Relaxed structures from a DFT study of randomly placed Ti vacancies in TiSi2 (Fddd); 11.9 per 100 lattice sites, or 36% of the Ti sites

They can include metastable forms, forms that only their symmetry keeps from distorting, and reference structures, such as a clean host or a free molecule. Many lattices were held, and may come from another functional. Learned potentials proposed many of the starting structures, and made any amorphous part.

A periodic cell (140 Si and 45 Ti atoms), relaxed in PBEsol with the lattice free:
185
Lattice="-4.5123 -12.0716 4.2289 4.5849 4.0094 12.716 -11.6958 8.2172 4.2608" pbc="T T T"
Si -3.552 0.927 2.09
Ti -3.379 -1.883 2.184
Si -0.978 -0.414 2.272
Si -4.741 2.713 4.028
Si -4.608 -5.163 4.146
Ti -2.293 -3.924 4.141
Si -2.282 1.223 4.105
Si -4.574 -10.527 4.171
Si -6.917 1.513 4.249
Si -2.442 -6.569 4.282
Si -4.613 -2.583 4.33
Si -6.896 -1.423 4.344
Si -2.224 -1.267 4.305
Ti -4.594 0.081 4.256
Ti -6.973 4.208 4.286
Si -9.402 5.345 4.377
Si -9.107 2.732 4.598
Si -0.495 2.565 4.955
Si -3.548 -8.28 5.693
Si -1.188 -4.802 6.228
Si -5.778 -4.595 6.196
Si -10.532 -4.492 6.216
Si -7.983 -3.206 6.193
Si -10.565 3.75 6.237
Si -3.944 4.675 6.243
Si -10.301 -7.271 6.262
Ti -8.094 -5.857 6.255
Ti -10.461 -1.847 6.336
Si -12.873 -0.549 6.338
Si -8.054 -0.498 6.333
Si -10.468 0.911 6.297
Ti -3.336 2.103 6.291
Si -12.679 4.968 6.317
Ti -5.531 -9.796 6.408
Si -3.39 -3.39 6.358
Ti -1.069 -2.022 6.415
Si -3.412 -0.655 6.383
Si -0.897 0.623 6.353
Si -5.706 0.764 6.404
Ti -12.842 2.198 6.366
Si -5.872 3.237 6.412
Si -7.926 5.485 6.355
Si -7.864 -8.442 6.482
Si -5.827 -7.204 6.529
Ti -10.33 6.462 6.483
Si -1.597 4.107 6.583
Si -4.614 6.209 8.153
Si -2.435 -5.481 8.313
Ti -2.69 -8.297 8.369
Si -9.232 -6.503 8.407
Si -6.849 -5.252 8.396
Ti -9.25 -3.81 8.363
Si -6.893 -2.536 8.369
Si -4.695 -1.274 8.401
Si -9.241 -1.103 8.381
Ti -11.647 0.286 8.397
Si -9.17 1.575 8.356
Si -11.594 2.974 8.41
Ti -9.247 4.245 8.447
Si -4.672 -6.506 8.514
Si -11.355 -5.309 8.505
Ti -4.64 -3.932 8.451
Si -2.303 -2.684 8.455
Si -13.785 -1.603 8.546
Ti -2.233 0.022 8.492
Ti -6.944 0.163 8.523
Si 0.098 1.217 8.534
Si -4.559 1.426 8.484
Si 2.19 2.477 8.473
Si -2.212 2.718 8.495
Si -6.988 2.925 8.498
Si -11.619 5.589 8.485
Si -11.519 -2.357 8.606
Si 0.104 -1.483 8.729
Si -7.012 5.696 8.753
Si -9.251 6.761 8.902
Si -10.432 -0.522 10.441
Ti -1.183 -6.127 10.539
Si -3.505 -4.826 10.548
Si -8.079 -4.687 10.464
Si -10.57 -3.572 10.544
Si -1.151 -3.409 10.509
Si -14.882 -2.836 10.472
Ti -8.248 -2.002 10.534
Ti -3.488 -2.032 10.546
Ti -10.554 2.124 10.528
Si -3.592 3.396 10.47
Si 1.073 3.381 10.535
Si -5.749 4.615 10.536
Si -1.127 4.678 10.499
Si -5.937 7.333 10.489
Si -5.867 -3.252 10.581
Si -5.824 -0.689 10.583
Si -12.923 0.692 10.564
Si -3.494 0.695 10.595
Ti -5.895 1.985 10.609
Ti -1.204 2.031 10.642
Si -8.187 3.42 10.615
Si -10.492 4.86 10.577
Ti -3.535 6.071 10.597
Si -3.682 -7.448 10.674
Si -1.097 -0.611 10.746
Si -8.292 0.73 10.69
Si 1.06 0.753 10.785
Si -10.509 7.52 10.816
Si -8.147 8.375 10.847
Si -12.823 -4.035 11.259
Si -0.071 -2.308 12.414
Si -7.066 -1.296 12.645
Ti -11.712 4.036 12.64
Si -2.317 -6.798 12.715
Si -6.7 -6.574 12.691
Si 0.029 -5.455 12.661
Si -4.66 -5.255 12.72
Ti -7.045 -4.002 12.718
Ti -2.296 -4.04 12.677
Si -9.448 -3.065 12.75
Si -4.666 -2.725 12.679
Si -2.432 -1.334 12.718
Si -10.897 -0.987 12.664
Ti -4.696 0.017 12.725
Si -11.833 1.348 12.651
Si -2.353 1.305 12.727
Si -7.012 1.371 12.736
Si -4.698 2.749 12.703
Si -9.374 2.764 12.674
Ti -2.391 4.02 12.667
Si -0.137 5.425 12.73
Si 2.343 1.388 12.81
Si -0.016 2.844 12.761
Ti -7.077 4.069 12.792
Ti 2.291 4.1 12.772
Si -9.34 5.425 12.774
Si -4.827 5.432 12.792
Si -2.301 6.674 12.773
Ti -4.766 8.062 12.754
Si -7.13 9.409 12.827
Si -7.079 6.714 12.896
Si -12.903 -2.246 13.097
Ti -9.35 8.039 13.051
Si 1.134 -0.555 14.578
Si 1.194 -3.387 14.668
Ti -1.108 -2.044 14.712
Ti -5.845 -1.915 14.738
Si -10.471 0.643 14.708
Si -1.098 -7.374 14.803
Ti -3.395 -5.976 14.839
Si -0.991 -4.663 14.845
Si -3.519 -3.354 14.848
Ti -10.586 -2.073 14.844
Ti -8.182 2.045 14.826
Ti -3.509 2.022 14.839
Si -5.819 3.339 14.825
Si -10.474 3.353 14.818
Si -3.435 4.759 14.805
Si -3.418 7.364 14.84
Si -5.739 -4.605 14.929
Si -8.153 -3.287 14.854
Si -13.078 -0.561 14.86
Si -8.149 -0.563 14.909
Si -3.381 -0.597 14.887
Si -5.913 0.699 14.882
Si -1.124 0.667 14.875
Si -1.226 3.294 14.864
Si -5.94 8.857 14.932
Ti -8.273 10.226 14.925
Si -8.353 4.613 15.053
Si -8 7.575 15.218
Si -2.31 -2.398 16.849
Si -6.919 5.723 16.821
Si -9.391 6.27 16.766
Si -7.006 -2.499 16.9
Si -4.7 -1.338 16.867
Ti -11.694 0.039 16.91
Si -9.34 1.315 16.927
Si -4.75 1.464 16.946
Si -7.108 2.977 16.912
Ti -4.683 4.177 16.919
Si -2.353 -5.228 16.989
Si -9.363 -1.28 16.959
Si -7.079 11.035 17.092
Ti -10.457 2.095 19.014
Ti -8.131 -2.001 19.102
Si -10.399 -0.579 19.126
Si -8.231 0.723 19.357

A periodic cell (140 Si and 45 Ti atoms), relaxed in PBEsol with the lattice free:
185
Lattice="-11.6264 -4.1907 0.0283 2.1543 -12.1457 8.4048 -2.273 8.1458 12.7081" pbc="T T T"
Si -10.399 -3.496 2.13
Si -1.205 -3.298 2.107
Ti -8.031 -2.214 2.124
Ti -3.44 -1.884 2.122
Si -5.832 -0.685 2.098
Si -1.089 -0.706 2.126
Ti -10.388 -6.223 2.159
Si -8.051 -4.917 2.241
Si -5.646 -3.33 2.181
Si -4.576 -5.617 3.552
Si -0.172 -5.44 3.987
Ti -9.366 -8.326 4.149
Si -6.999 -6.83 4.164
Si -9.162 -2.912 4.233
Si -0.036 -2.712 4.236
Si -11.559 -1.445 4.232
Ti -11.512 -4.194 4.312
Ti -6.732 -4.235 4.331
Si -4.452 -2.745 4.295
Si -6.851 -1.449 4.259
Si -2.269 -1.237 4.293
Ti -4.608 0.003 4.283
Si -2.224 1.337 4.272
Si -9.164 -5.652 4.441
Si -2.4 -6.252 4.478
Si -5.977 -8.038 5.988
Si -1.307 -4.511 6.079
Si -8.248 -11.658 6.295
Ti -1.427 -10.042 6.317
Si -8.279 -9.034 6.331
Si -3.743 -8.768 6.305
Si 0.989 -8.782 6.334
Si -10.471 -7.536 6.31
Ti 0.968 -6.032 6.278
Ti -10.366 -2.149 6.329
Si -1.379 -7.355 6.383
Si -8.118 -3.508 6.398
Ti -5.624 -2.141 6.416
Ti -1.022 -1.899 6.441
Si -8.018 -0.852 6.367
Si -12.624 -0.772 6.407
Si -5.715 0.638 6.442
Si -1.109 0.739 6.439
Ti -3.407 2.116 6.397
Si -10.297 -4.809 6.496
Si -3.312 -0.582 6.484
Si -10.464 0.543 6.517
Si -3.304 -3.221 6.734
Si -5.834 -4.709 6.867
Si -4.879 -6.805 8.01
Si -2.639 -5.33 8.246
Si -7.174 -13.77 8.297
Si -2.41 -13.469 8.342
Si -7.021 -10.88 8.319
Si -9.361 -14.948 8.361
Ti -9.429 -12.233 8.448
Ti -0.151 -12.045 8.42
Si -2.558 -10.849 8.442
Si -4.89 -9.448 8.409
Si -0.194 -9.366 8.421
Ti -7.143 -8.192 8.394
Si -0.183 -6.702 8.423
Ti -0.125 -4.003 8.396
Si -9.255 -1.321 8.425
Si -9.047 1.325 8.368
Ti -4.616 4.018 8.391
Si -9.445 -9.507 8.457
Ti -2.585 -8.031 8.453
Si -9.342 -6.932 8.512
Si -6.865 -2.978 8.459
Si -11.579 -2.565 8.517
Ti -6.852 -0.228 8.548
Si -2.142 3.054 8.507
Si -11.246 -5.48 8.648
Si -4.459 -1.351 8.572
Si -4.653 1.335 8.576
Si -6.885 2.54 8.602
Si -7.152 -5.687 8.697
Si -2.111 -2.044 8.764
Si -5.872 -11.582 10.448
Si -3.689 -4.498 10.393
Si -10.615 -3.794 10.383
Si -8.185 -13.023 10.497
Ti -8.249 -10.367 10.515
Ti 1.043 -10.096 10.492
Si -1.347 -8.706 10.539
Si -3.768 -7.251 10.526
Si 1.011 -7.335 10.517
Ti -1.344 -5.977 10.508
Ti -8.147 -2.193 10.5
Si -1.486 -0.505 10.52
Si -12.646 0.544 10.453
Si -1.299 -11.377 10.568
Ti -3.658 -10.089 10.581
Si -6.026 -8.976 10.555
Si -8.257 -4.778 10.625
Si -1.209 -3.364 10.59
Si -10.479 -0.729 10.617
Si -3.537 0.771 10.642
Ti -10.359 1.993 10.587
Si -3.534 3.313 10.562
Si -5.775 4.828 10.59
Si -10.534 -8.89 10.651
Si -8.33 -7.753 10.73
Si -5.675 -1.12 10.706
Si -8.286 0.425 10.651
Ti -1.18 2.069 10.656
Si -5.981 -3.707 10.838
Si -7.973 3.371 10.845
Si -4.913 -5.486 12.426
Si -6.965 1.575 12.437
Si -4.505 5.568 12.539
Ti -4.824 -8.137 12.627
Ti -0.112 -8.106 12.648
Si -7.127 -6.793 12.6
Si -2.478 -6.763 12.595
Si -9.482 -5.485 12.63
Ti -2.478 -4.071 12.644
Si -9.431 -2.876 12.605
Si -4.638 -2.557 12.598
Si -0.039 -2.628 12.588
Si -2.467 -1.346 12.627
Si -7.255 -1.085 12.595
Si -11.634 1.185 12.648
Ti -2.307 4.096 12.64
Si -2.309 6.795 12.64
Ti -7.102 -12.285 12.665
Si -9.46 -10.973 12.729
Si -2.449 -9.441 12.667
Si -0.042 -5.42 12.737
Ti -11.795 -4.141 12.685
Si -11.576 -1.455 12.729
Si -9.111 5.135 12.716
Si -4.882 -10.853 12.779
Si -7.087 -9.587 12.756
Ti -4.861 0.089 12.774
Si -4.593 2.669 12.808
Ti -11.487 3.834 12.768
Si -2.485 1.456 12.881
Si -9.234 2.256 12.933
Si -5.695 3.769 14.563
Si -8.31 -8.785 14.688
Si -3.662 -8.844 14.726
Si -10.516 -7.573 14.716
Si -1.307 -7.342 14.716
Ti -3.668 -6.069 14.689
Si -8.195 -3.505 14.651
Ti -6.001 -1.955 14.749
Si -10.328 0.468 14.71
Si -6.002 -7.42 14.77
Ti -8.291 -6.155 14.819
Si -10.644 -4.934 14.814
Si -5.946 -4.702 14.796
Si -1.355 -4.733 14.766
Si -3.751 -3.411 14.85
Ti -1.294 -2.072 14.794
Si -12.804 -0.796 14.758
Si -3.604 -0.754 14.784
Ti -10.519 -2.22 14.881
Si -8.3 -0.884 14.873
Si -1.273 0.637 14.851
Si -6.258 0.592 14.972
Si -9.468 -9.588 16.77
Si -4.805 -6.929 16.85
Ti -0.146 -4.032 16.838
Si -4.922 -1.053 16.837
Si -7.123 -5.457 16.928
Ti -9.402 -4.192 16.854
Si -11.742 -2.881 16.95
Si -7.105 -2.86 16.901
Si -2.528 -2.692 16.911
Ti -7.112 -8.217 16.982
Si -9.501 -6.866 16.997
Si -0.226 -6.569 16.963
Si -11.702 -5.588 17.016
Si -2.429 -5.473 16.99
Ti -2.529 0.052 16.954
Si -9.293 -1.621 17.058
Si -3.666 -4.589 18.873
Si -5.891 -3.481 18.917
Si -10.554 -8.916 18.976
Ti -5.928 -6.132 19.016
Si -1.265 -3.3 18.966
Si -8.286 -7.413 19.057
Si -8.181 -4.732 19.122

A periodic cell (140 Si and 45 Ti atoms), relaxed in PBEsol with the lattice free:
185
Lattice="-11.5802 -0.1338 -4.2289 -2.4715 -12.2571 8.4998 -2.2151 8.067 12.6692" pbc="T T T"
Si -10.301 0.613 -2.151
Si -8.114 -0.598 -1.891
Si -6.991 -2.887 -0.063
Si -11.554 -2.742 -0.137
Si -9.386 -1.551 -0.084
Ti -9.264 -4.205 0.035
Si -4.784 -1.029 0.014
Ti -11.623 -0.048 0.04
Si -9.283 1.333 0.043
Si -11.525 -5.574 0.146
Ti -2.311 0.042 0.088
Si -8.229 0.154 1.765
Si -12.679 -7.519 2.124
Si -10.593 -3.471 2.109
Si -5.792 -3.459 2.083
Si -1.267 -3.278 2.091
Ti -12.827 -2.193 2.095
Ti -3.588 -1.909 2.136
Si -10.511 -0.966 2.136
Si -8.21 -5.12 2.162
Si -12.699 -4.849 2.249
Ti -8.221 -2.366 2.16
Si -5.967 -0.735 2.21
Si -1.139 -0.673 2.173
Si -12.811 0.493 2.177
Si -3.496 0.781 2.26
Si -7.167 1.223 3.607
Si -4.477 2.736 3.888
Si -13.912 -11.012 4.149
Si -11.456 -6.768 4.147
Si -9.407 2.513 4.112
Si -11.638 -9.465 4.161
Ti -7.035 -4.216 4.218
Ti -9.296 -0.192 4.208
Si -11.566 1.19 4.194
Ti -6.84 3.682 4.23
Ti -11.616 3.91 4.227
Ti -9.171 -8.425 4.295
Si -4.63 -5.406 4.271
Ti -2.309 -4.06 4.251
Si -9.42 -2.945 4.288
Si -4.714 -2.756 4.252
Si -11.644 -1.456 4.275
Si -7.072 -1.542 4.282
Si -2.417 -1.233 4.258
Si -6.981 -6.95 4.375
Ti -4.865 0.142 4.397
Si -2.345 1.501 4.36
Si -9.107 -5.775 4.689
Ti -8.005 1.818 6.123
Si -12.782 -9.051 6.341
Si -3.53 -8.846 6.32
Si -10.435 -7.564 6.288
Si -12.732 -3.566 6.337
Si -8.137 -0.868 6.35
Si -10.44 0.56 6.322
Si -5.507 2.717 6.29
Si -1.165 3.405 6.295
Si -8.157 4.474 6.345
Ti -10.413 -10.231 6.376
Si -7.838 -9.436 6.379
Ti -12.737 -6.271 6.386
Ti -3.477 -6.151 6.391
Si -5.899 -4.992 6.352
Si -10.607 -4.741 6.366
Si -8.277 -3.625 6.373
Si -3.534 -3.422 6.386
Ti -5.914 -2.254 6.424
Si -12.797 -0.874 6.418
Si -3.547 -0.736 6.399
Ti -12.722 1.892 6.372
Si -10.319 3.257 6.381
Si -12.71 4.661 6.366
Si -5.868 -7.81 6.483
Ti -10.445 -2.13 6.475
Si -8.429 -11.769 6.935
Si -6.044 0.281 6.881
Si -4.695 -9.623 8.331
Si -7.235 -5.642 8.321
Si -9.24 1.296 8.325
Si -7.007 2.726 8.289
Si -6.949 5.391 8.317
Ti -11.551 -8.292 8.427
Ti -2.355 -8.162 8.438
Si -4.496 1.38 8.386
Si -2.336 2.625 8.381
Ti -4.681 3.973 8.406
Si -2.412 5.267 8.448
Si -13.906 -9.659 8.547
Si -13.956 -6.959 8.477
Si -4.762 -6.834 8.465
Si -2.365 -5.442 8.52
Ti -14.048 -4.224 8.504
Ti -4.799 -4.114 8.488
Si -2.385 -2.775 8.488
Si -4.729 -1.385 8.467
Ti -11.459 -0.249 8.509
Ti -2.371 -0.061 8.537
Si -13.82 1.147 8.511
Si -11.472 2.612 8.498
Ti -13.85 3.846 8.454
Si -11.596 5.28 8.528
Si -9.435 6.684 8.523
Si -6.977 -10.593 8.649
Si -9.145 -9.472 8.554
Si -9.348 -6.883 8.626
Si -11.616 -5.605 8.59
Si -7.316 -3.079 8.563
Si -13.829 -1.617 8.552
Si -11.742 -2.86 8.689
Si -8.979 -1.32 8.666
Si -7.973 0.478 10.226
Si -5.845 -8.716 10.309
Si -10.533 -4.144 10.329
Si -10.26 4.495 10.396
Si -8.298 -4.968 10.51
Ti -5.845 2.018 10.513
Si -3.456 3.273 10.525
Ti -3.577 -10.206 10.591
Si -10.527 -8.981 10.625
Si -12.88 -7.743 10.56
Si -8.164 -7.682 10.604
Si -3.528 -7.473 10.553
Ti -5.965 -6.149 10.582
Si -3.588 -4.807 10.6
Si -5.979 -3.46 10.636
Ti -3.605 -2.077 10.588
Si -12.582 0.582 10.631
Ti -10.287 1.834 10.642
Si -12.662 3.124 10.608
Si -8.046 3.382 10.638
Si -5.881 4.644 10.641
Ti -8.061 6.092 10.565
Si -5.549 7.154 10.628
Si -12.964 -4.762 10.695
Si -3.573 0.651 10.708
Si -10.087 -0.77 10.823
Si -5.72 -0.559 10.978
Si -9.394 -2.762 12.085
Si -13.759 -2.85 12.545
Ti -4.724 -8.156 12.623
Si -11.612 -7.046 12.588
Si -7.111 -1.631 12.617
Ti -13.837 -0.255 12.636
Si -4.643 2.882 12.624
Si -4.523 5.474 12.573
Si -2.305 6.588 12.624
Si -14.059 -5.638 12.697
Si -4.798 -5.4 12.692
Si -11.616 -1.668 12.658
Si -6.861 1.545 12.686
Si -7.121 -6.89 12.767
Ti -11.513 -4.356 12.762
Ti -7.244 -4.192 12.759
Si -4.847 -2.794 12.778
Si -9.138 2.694 12.768
Si -9.375 -5.939 12.85
Si -11.545 1.194 12.878
Si -3.382 -0.381 14.498
Si -8.057 -0.789 14.601
Si -12.463 -0.707 14.73
Si -10.181 0.319 14.709
Si -5.814 3.401 14.736
Si -5.954 -7.587 14.797
Ti -12.894 -6.327 14.765
Ti -3.623 -6.173 14.812
Si -12.971 -3.681 14.752
Ti -10.215 -2.464 14.752
Si -5.604 0.687 14.753
Ti -3.424 2.138 14.81
Si -5.89 -5.029 14.9
Si -15.115 -4.869 14.939
Ti -7.997 1.833 14.881
Si -10.534 -5.14 14.983
Si -3.815 -3.528 15.015
Si -7.867 -3.668 15.295
Si -4.475 -1.458 16.372
Si -11.873 -2.941 16.703
Si -7.304 -5.668 16.818
Si -8.939 -1.558 16.848
Ti -6.828 -0.045 16.872
Si -4.505 1.241 16.927
Si -6.565 -2.606 17.078
Ti -9.535 -4.167 17.155
Si -5.723 -3.762 19.024
